Relaxed surfaces of Ti3Rh2Au2 (I4/mmm)

Miller indices refer to the conventional cell with roughly a = 3.0 Å, c = 24.3 Å. A slab's termination, or an adsorbate's site, needn't be the most stable one. Unless it was free, the lattice is the bulk crystal's, which may come from another functional.

A (001) slab (2 Au, 2 Rh and 3 Ti atoms, net moment 1.5 μB), relaxed in r2SCAN:
7
Lattice="2.9554 0 0 0 2.9554 0 0 0 25.2426" pbc="T T F"
Au 0 0 7.41
Ti 1.478 1.478 9.253
Rh 0 0 11.042
Ti 1.478 1.478 12.621
Rh 0 0 14.201
Ti 1.478 1.478 15.989
Au 0 0 17.833
